Relaxed surfaces of Zn2InGaO5 (P63/mmc)

Miller indices refer to the conventional cell with roughly a = 3.3 Å, c = 22.7 Å. A slab's termination, or an adsorbate's site, needn't be the most stable one. Unless it was free, the lattice is the bulk crystal's, which may come from another functional.

A (11-20) slab (10 Ga, 10 In, 50 O and 20 Zn atoms), relaxed in r2SCAN:
90
Lattice="5.7152 0 0 0 22.3723 0 0 0 20.9394" pbc="T T F"
O 5.508 3.76 7.088
O 5.508 7.427 7.088
O 0.207 14.946 7.088
O 0.207 18.613 7.088
O 1.698 1.115 7.189
O 1.864 5.593 7.192
O 1.698 10.071 7.189
O 4.018 12.301 7.189
O 3.851 16.779 7.192
O 4.018 21.257 7.189
In 0 0 7.311
Ga 0.029 5.593 7.29
In 0 11.186 7.311
Ga 5.687 16.779 7.29
Zn 1.54 3.034 7.395
Zn 1.54 8.152 7.395
Zn 4.175 14.22 7.395
Zn 4.175 19.338 7.395
In 2.858 0 8.739
In 2.858 11.186 8.739
O 4.713 1.127 8.821
Zn 4.643 3.107 8.777
O 2.734 3.578 8.819
Ga 2.749 5.593 8.787
O 2.734 7.608 8.819
Zn 4.643 8.08 8.777
O 4.713 10.059 8.821
O 1.002 12.313 8.821
Zn 1.072 14.293 8.777
O 2.981 14.764 8.819
Ga 2.966 16.779 8.787
O 2.981 18.794 8.819
Zn 1.072 19.266 8.777
O 1.002 21.245 8.821
O 4.637 5.593 8.887
O 1.078 16.779 8.887
In 0 0 10.47
O 1.881 1.03 10.47
Zn 1.806 2.992 10.47
O 5.631 3.605 10.47
O 1.83 5.593 10.47
Ga 5.641 5.593 10.47
O 5.631 7.581 10.47
Zn 1.806 8.194 10.47
O 1.881 10.156 10.47
In 0 11.186 10.47
O 3.835 12.216 10.47
Zn 3.909 14.179 10.47
O 0.084 14.791 10.47
Ga 0.074 16.779 10.47
O 3.885 16.779 10.47
O 0.084 18.767 10.47
Zn 3.909 19.38 10.47
O 3.835 21.342 10.47
O 4.713 1.127 12.119
O 2.734 3.578 12.12
O 4.637 5.593 12.053
O 2.734 7.608 12.12
O 4.713 10.059 12.119
O 1.002 12.313 12.119
O 2.981 14.764 12.12
O 1.078 16.779 12.053
O 2.981 18.794 12.12
O 1.002 21.245 12.119
In 2.858 0 12.2
Zn 4.643 3.107 12.163
Ga 2.749 5.593 12.152
Zn 4.643 8.08 12.163
In 2.858 11.186 12.2
Zn 1.072 14.293 12.163
Ga 2.966 16.779 12.152
Zn 1.072 19.266 12.163
Zn 1.54 3.034 13.545
Zn 1.54 8.152 13.545
Zn 4.175 14.22 13.545
Zn 4.175 19.338 13.545
In 0 0 13.629
Ga 0.029 5.593 13.65
In 0 11.186 13.629
Ga 5.687 16.779 13.65
O 1.864 5.593 13.747
O 3.851 16.779 13.747
O 1.698 1.115 13.75
O 1.698 10.071 13.75
O 4.018 12.301 13.75
O 4.018 21.257 13.75
O 5.508 3.76 13.852
O 5.508 7.427 13.852
O 0.207 14.946 13.852
O 0.207 18.613 13.852

A (11-20) slab with H added as an adsorbate (10 Ga, 1 H, 10 In, 50 O and 20 Zn atoms), relaxed in r2SCAN with the first 54 atoms held:
91
Lattice="5.7152 0 0 0 22.3723 0 0 0 20.9394" pbc="T T F"
O 5.508 3.76 5.838
O 5.508 7.427 5.838
O 0.207 14.946 5.838
O 0.207 18.613 5.838
O 1.698 1.115 5.939
O 1.864 5.593 5.942
O 1.698 10.071 5.939
O 4.018 12.301 5.939
O 3.851 16.779 5.942
O 4.018 21.257 5.939
Ga 0.029 5.593 6.04
Ga 5.687 16.779 6.04
In 0 0 6.061
Zn 1.54 3.034 6.145
Zn 1.54 8.152 6.145
In 0 11.186 6.061
Zn 4.175 14.22 6.145
Zn 4.175 19.338 6.145
In 2.858 0 7.489
Zn 4.643 3.107 7.527
Ga 2.749 5.593 7.537
Zn 4.643 8.08 7.527
In 2.858 11.186 7.489
Zn 1.072 14.293 7.527
Ga 2.966 16.779 7.537
Zn 1.072 19.266 7.527
O 4.713 1.127 7.571
O 2.734 3.578 7.569
O 4.637 5.593 7.637
O 2.734 7.608 7.569
O 4.713 10.059 7.571
O 1.002 12.313 7.571
O 2.981 14.764 7.569
O 1.078 16.779 7.637
O 2.981 18.794 7.569
O 1.002 21.245 7.571
In 0 0 9.22
O 1.881 1.03 9.22
Zn 1.806 2.992 9.22
O 5.631 3.605 9.22
O 1.83 5.593 9.22
Ga 5.641 5.593 9.22
O 5.631 7.581 9.22
Zn 1.806 8.194 9.22
O 1.881 10.156 9.22
In 0 11.186 9.22
O 3.835 12.216 9.22
Zn 3.909 14.179 9.22
O 0.084 14.791 9.22
Ga 0.074 16.779 9.22
O 3.885 16.779 9.22
O 0.084 18.767 9.22
Zn 3.909 19.38 9.22
O 3.835 21.342 9.22
O 4.656 5.619 10.817
O 0.968 12.338 10.831
O 2.941 14.76 10.817
O 1.066 16.806 10.811
O 4.723 1.114 10.906
Zn 4.642 3.056 10.886
O 2.725 3.631 10.906
Ga 2.79 5.583 10.854
Zn 4.623 8.133 10.889
O 4.711 10.083 10.946
Zn 1.043 14.307 10.911
Ga 2.958 16.751 10.888
O 2.991 18.756 10.898
Zn 1.067 19.228 10.919
O 0.983 21.215 10.867
In 2.858 22.312 10.944
O 2.703 7.554 10.955
In 2.86 11.305 10.952
Zn 1.468 8.456 12.171
Zn 1.555 2.856 12.259
Zn 4.111 14.382 12.35
Zn 4.171 19.351 12.298
Ga 0.033 5.588 12.396
In 5.682 11.353 12.42
Ga 5.702 16.756 12.421
In 5.712 22.303 12.415
O 1.737 1.023 12.535
O 5.614 3.784 12.538
O 3.965 12.44 12.492
O 3.855 16.599 12.491
O 3.976 21.237 12.516
O 5.635 7.396 12.573
O 1.708 10.248 12.551
O 0.255 14.934 12.631
O 0.167 18.587 12.624
O 2.012 5.496 12.651
H 2.302 6.26 13.166

A (11-20) slab with H added as an adsorbate (10 Ga, 1 H, 10 In, 50 O and 20 Zn atoms, net moment 1 μB), relaxed in r2SCAN with the first 54 atoms held:
91
Lattice="5.7152 0 0 0 22.3723 0 0 0 20.9394" pbc="T T F"
O 5.508 3.76 5.838
O 5.508 7.427 5.838
O 0.207 14.946 5.838
O 0.207 18.613 5.838
O 1.698 1.115 5.939
O 1.864 5.593 5.942
O 1.698 10.071 5.939
O 4.018 12.301 5.939
O 3.851 16.779 5.942
O 4.018 21.257 5.939
Ga 0.029 5.593 6.04
Ga 5.687 16.779 6.04
In 0 0 6.061
Zn 1.54 3.034 6.145
Zn 1.54 8.152 6.145
In 0 11.186 6.061
Zn 4.175 14.22 6.145
Zn 4.175 19.338 6.145
In 2.858 0 7.489
Zn 4.643 3.107 7.527
Ga 2.749 5.593 7.537
Zn 4.643 8.08 7.527
In 2.858 11.186 7.489
Zn 1.072 14.293 7.527
Ga 2.966 16.779 7.537
Zn 1.072 19.266 7.527
O 4.713 1.127 7.571
O 2.734 3.578 7.569
O 4.637 5.593 7.637
O 2.734 7.608 7.569
O 4.713 10.059 7.571
O 1.002 12.313 7.571
O 2.981 14.764 7.569
O 1.078 16.779 7.637
O 2.981 18.794 7.569
O 1.002 21.245 7.571
In 0 0 9.22
O 1.881 1.03 9.22
Zn 1.806 2.992 9.22
O 5.631 3.605 9.22
O 1.83 5.593 9.22
Ga 5.641 5.593 9.22
O 5.631 7.581 9.22
Zn 1.806 8.194 9.22
O 1.881 10.156 9.22
In 0 11.186 9.22
O 3.835 12.216 9.22
Zn 3.909 14.179 9.22
O 0.084 14.791 9.22
Ga 0.074 16.779 9.22
O 3.885 16.779 9.22
O 0.084 18.767 9.22
Zn 3.909 19.38 9.22
O 3.835 21.342 9.22
O 2.801 3.591 10.791
O 4.651 5.659 10.805
O 0.985 12.325 10.841
O 2.942 14.745 10.82
O 1.053 16.778 10.811
O 4.775 1.082 10.917
Zn 4.676 3.042 10.924
Ga 2.772 5.589 10.879
O 2.711 7.597 10.915
Zn 4.637 8.087 10.913
O 4.701 10.071 10.903
In 2.856 11.245 10.948
Zn 1.042 14.301 10.919
Ga 2.94 16.755 10.886
O 2.952 18.75 10.865
Zn 1.052 19.295 10.933
O 0.962 21.293 10.937
In 2.864 22.348 10.892
Zn 1.633 3.311 12.338
Zn 1.52 8.297 12.263
Zn 4.118 14.338 12.33
Zn 4.113 19.386 12.281
Ga 0.023 5.607 12.397
In 5.691 11.272 12.381
Ga 5.663 16.762 12.4
O 1.933 1.337 12.514
O 1.874 5.406 12.482
O 1.688 10.169 12.527
O 3.997 12.383 12.486
O 3.824 16.6 12.488
O 3.798 21.239 12.462
O 5.475 3.778 12.603
O 5.573 7.435 12.599
O 0.231 14.937 12.624
O 0.109 18.599 12.575
In 5.635 22.307 12.561
H 2.388 1.06 13.321

A (11-20) slab (10 Ga, 10 In, 50 O and 20 Zn atoms), relaxed in r2SCAN with the first 54 atoms held:
90
Lattice="5.7152 0 0 0 22.3723 0 0 0 20.9394" pbc="T T F"
O 5.508 3.76 5.838
O 5.508 7.427 5.838
O 0.207 14.946 5.838
O 0.207 18.613 5.838
O 1.698 1.115 5.939
O 1.864 5.593 5.942
O 1.698 10.071 5.939
O 4.018 12.301 5.939
O 3.851 16.779 5.942
O 4.018 21.257 5.939
Ga 0.029 5.593 6.04
Ga 5.687 16.779 6.04
In 0 0 6.061
Zn 1.54 3.034 6.145
Zn 1.54 8.152 6.145
In 0 11.186 6.061
Zn 4.175 14.22 6.145
Zn 4.175 19.338 6.145
In 2.858 0 7.489
Zn 4.643 3.107 7.527
Ga 2.749 5.593 7.537
Zn 4.643 8.08 7.527
In 2.858 11.186 7.489
Zn 1.072 14.293 7.527
Ga 2.966 16.779 7.537
Zn 1.072 19.266 7.527
O 4.713 1.127 7.571
O 2.734 3.578 7.569
O 4.637 5.593 7.637
O 2.734 7.608 7.569
O 4.713 10.059 7.571
O 1.002 12.313 7.571
O 2.981 14.764 7.569
O 1.078 16.779 7.637
O 2.981 18.794 7.569
O 1.002 21.245 7.571
In 0 0 9.22
O 1.881 1.03 9.22
Zn 1.806 2.992 9.22
O 5.631 3.605 9.22
O 1.83 5.593 9.22
Ga 5.641 5.593 9.22
O 5.631 7.581 9.22
Zn 1.806 8.194 9.22
O 1.881 10.156 9.22
In 0 11.186 9.22
O 3.835 12.216 9.22
Zn 3.909 14.179 9.22
O 0.084 14.791 9.22
Ga 0.074 16.779 9.22
O 3.885 16.779 9.22
O 0.084 18.767 9.22
Zn 3.909 19.38 9.22
O 3.835 21.342 9.22
O 4.725 1.132 10.843
O 2.764 3.562 10.823
O 4.638 5.627 10.803
O 0.99 12.318 10.843
O 2.949 14.748 10.82
O 1.078 16.812 10.803
Zn 4.659 3.103 10.911
Ga 2.752 5.568 10.9
O 2.709 7.588 10.912
Zn 4.631 8.074 10.918
O 4.702 10.065 10.9
Zn 1.055 14.287 10.911
Ga 2.964 16.752 10.9
O 3.009 18.773 10.916
Zn 1.087 19.258 10.918
O 1.013 21.25 10.902
In 2.856 0.047 10.951
In 2.859 11.232 10.951
Zn 1.575 3.149 12.33
Zn 1.515 8.267 12.268
Zn 4.138 14.337 12.329
Zn 4.204 19.46 12.265
In 0.02 0.071 12.382
Ga 0.025 5.579 12.404
In 5.694 11.257 12.381
Ga 5.691 16.762 12.404
O 1.705 1.197 12.483
O 1.861 5.397 12.492
O 1.688 10.15 12.522
O 4.008 12.383 12.483
O 3.854 16.57 12.492
O 4.027 21.338 12.524
O 5.455 3.753 12.612
O 5.561 7.415 12.592
O 0.262 14.938 12.613
O 0.151 18.599 12.592

A (11-20) slab (10 Ga, 10 In, 50 O and 20 Zn atoms), relaxed in HSE06+D4 with the first 54 atoms held:
90
Lattice="5.7152 0 0 0 22.3723 0 0 0 20.9394" pbc="T T F"
O 5.508 3.76 5.838
O 5.508 7.427 5.838
O 0.207 14.946 5.838
O 0.207 18.613 5.838
O 1.698 1.115 5.939
O 1.864 5.593 5.942
O 1.698 10.071 5.939
O 4.018 12.301 5.939
O 3.851 16.779 5.942
O 4.018 21.257 5.939
Ga 0.029 5.593 6.04
Ga 5.687 16.779 6.04
In 0 0 6.061
Zn 1.54 3.034 6.145
Zn 1.54 8.152 6.145
In 0 11.186 6.061
Zn 4.175 14.22 6.145
Zn 4.175 19.338 6.145
In 2.858 0 7.489
Zn 4.643 3.107 7.527
Ga 2.749 5.593 7.537
Zn 4.643 8.08 7.527
In 2.858 11.186 7.489
Zn 1.072 14.293 7.527
Ga 2.966 16.779 7.537
Zn 1.072 19.266 7.527
O 4.713 1.127 7.571
O 2.734 3.578 7.569
O 4.637 5.593 7.637
O 2.734 7.608 7.569
O 4.713 10.059 7.571
O 1.002 12.313 7.571
O 2.981 14.764 7.569
O 1.078 16.779 7.637
O 2.981 18.794 7.569
O 1.002 21.245 7.571
In 0 0 9.22
O 1.881 1.03 9.22
Zn 1.806 2.992 9.22
O 5.631 3.605 9.22
O 1.83 5.593 9.22
Ga 5.641 5.593 9.22
O 5.631 7.581 9.22
Zn 1.806 8.194 9.22
O 1.881 10.156 9.22
In 0 11.186 9.22
O 3.835 12.216 9.22
Zn 3.909 14.179 9.22
O 0.084 14.791 9.22
Ga 0.074 16.779 9.22
O 3.885 16.779 9.22
O 0.084 18.767 9.22
Zn 3.909 19.38 9.22
O 3.835 21.342 9.22
O 4.718 1.127 10.825
O 2.76 3.567 10.818
O 4.634 5.619 10.789
O 0.998 12.316 10.824
O 2.957 14.754 10.82
O 1.081 16.8 10.789
In 2.856 0.04 10.93
Zn 4.649 3.1 10.894
Ga 2.754 5.57 10.885
O 2.714 7.589 10.899
Zn 4.627 8.079 10.9
O 4.701 10.073 10.876
In 2.859 11.228 10.929
Zn 1.066 14.292 10.895
Ga 2.961 16.76 10.886
O 3 18.776 10.896
Zn 1.088 19.267 10.9
O 1.015 21.259 10.874
In 0.017 0.063 12.342
Zn 1.578 3.135 12.316
Zn 1.527 8.256 12.265
In 5.699 11.255 12.341
Zn 4.136 14.321 12.317
Zn 4.185 19.438 12.267
Ga 0.03 5.579 12.374
Ga 5.683 16.767 12.375
O 1.696 1.177 12.458
O 1.859 5.417 12.469
O 1.677 10.15 12.489
O 4.016 12.363 12.46
O 3.855 16.612 12.47
O 4.036 21.333 12.489
O 5.468 3.758 12.583
O 5.563 7.411 12.563
O 0.244 14.944 12.586
O 0.154 18.598 12.561

A (11-20) slab with H added as an adsorbate (10 Ga, 1 H, 10 In, 50 O and 20 Zn atoms, net moment 1 μB), relaxed in HSE06+D4 with the first 54 atoms held:
91
Lattice="5.7152 0 0 0 22.3723 0 0 0 20.9394" pbc="T T F"
O 5.508 3.76 5.838
O 5.508 7.427 5.838
O 0.207 14.946 5.838
O 0.207 18.613 5.838
O 1.698 1.115 5.939
O 1.864 5.593 5.942
O 1.698 10.071 5.939
O 4.018 12.301 5.939
O 3.851 16.779 5.942
O 4.018 21.257 5.939
Ga 0.029 5.593 6.04
Ga 5.687 16.779 6.04
In 0 0 6.061
Zn 1.54 3.034 6.145
Zn 1.54 8.152 6.145
In 0 11.186 6.061
Zn 4.175 14.22 6.145
Zn 4.175 19.338 6.145
In 2.858 0 7.489
Zn 4.643 3.107 7.527
Ga 2.749 5.593 7.537
Zn 4.643 8.08 7.527
In 2.858 11.186 7.489
Zn 1.072 14.293 7.527
Ga 2.966 16.779 7.537
Zn 1.072 19.266 7.527
O 4.713 1.127 7.571
O 2.734 3.578 7.569
O 4.637 5.593 7.637
O 2.734 7.608 7.569
O 4.713 10.059 7.571
O 1.002 12.313 7.571
O 2.981 14.764 7.569
O 1.078 16.779 7.637
O 2.981 18.794 7.569
O 1.002 21.245 7.571
In 0 0 9.22
O 1.881 1.03 9.22
Zn 1.806 2.992 9.22
O 5.631 3.605 9.22
O 1.83 5.593 9.22
Ga 5.641 5.593 9.22
O 5.631 7.581 9.22
Zn 1.806 8.194 9.22
O 1.881 10.156 9.22
In 0 11.186 9.22
O 3.835 12.216 9.22
Zn 3.909 14.179 9.22
O 0.084 14.791 9.22
Ga 0.074 16.779 9.22
O 3.885 16.779 9.22
O 0.084 18.767 9.22
Zn 3.909 19.38 9.22
O 3.835 21.342 9.22
O 2.802 3.597 10.782
O 4.649 5.659 10.791
O 0.991 12.32 10.821
O 2.945 14.75 10.815
O 1.056 16.776 10.797
O 4.768 1.076 10.894
Zn 4.67 3.037 10.909
Ga 2.776 5.588 10.864
O 2.713 7.595 10.904
Zn 4.632 8.087 10.898
O 4.698 10.074 10.878
In 2.856 11.241 10.927
Zn 1.05 14.3 10.902
Ga 2.937 16.758 10.872
O 2.947 18.75 10.852
Zn 1.055 19.299 10.917
O 0.966 21.301 10.915
In 2.864 22.347 10.873
Zn 1.645 3.312 12.333
Zn 1.533 8.29 12.262
In 5.692 11.266 12.34
Zn 4.113 14.328 12.318
Zn 4.097 19.379 12.278
Ga 0.029 5.606 12.369
Ga 5.657 16.765 12.372
O 3.802 21.242 12.431
O 1.945 1.337 12.497
O 1.875 5.412 12.46
O 1.678 10.173 12.497
O 4.007 12.367 12.458
O 3.823 16.618 12.465
O 0.102 18.598 12.547
In 5.629 22.304 12.527
O 5.486 3.783 12.574
O 5.58 7.43 12.573
O 0.218 14.943 12.595
H 2.384 1.043 13.302
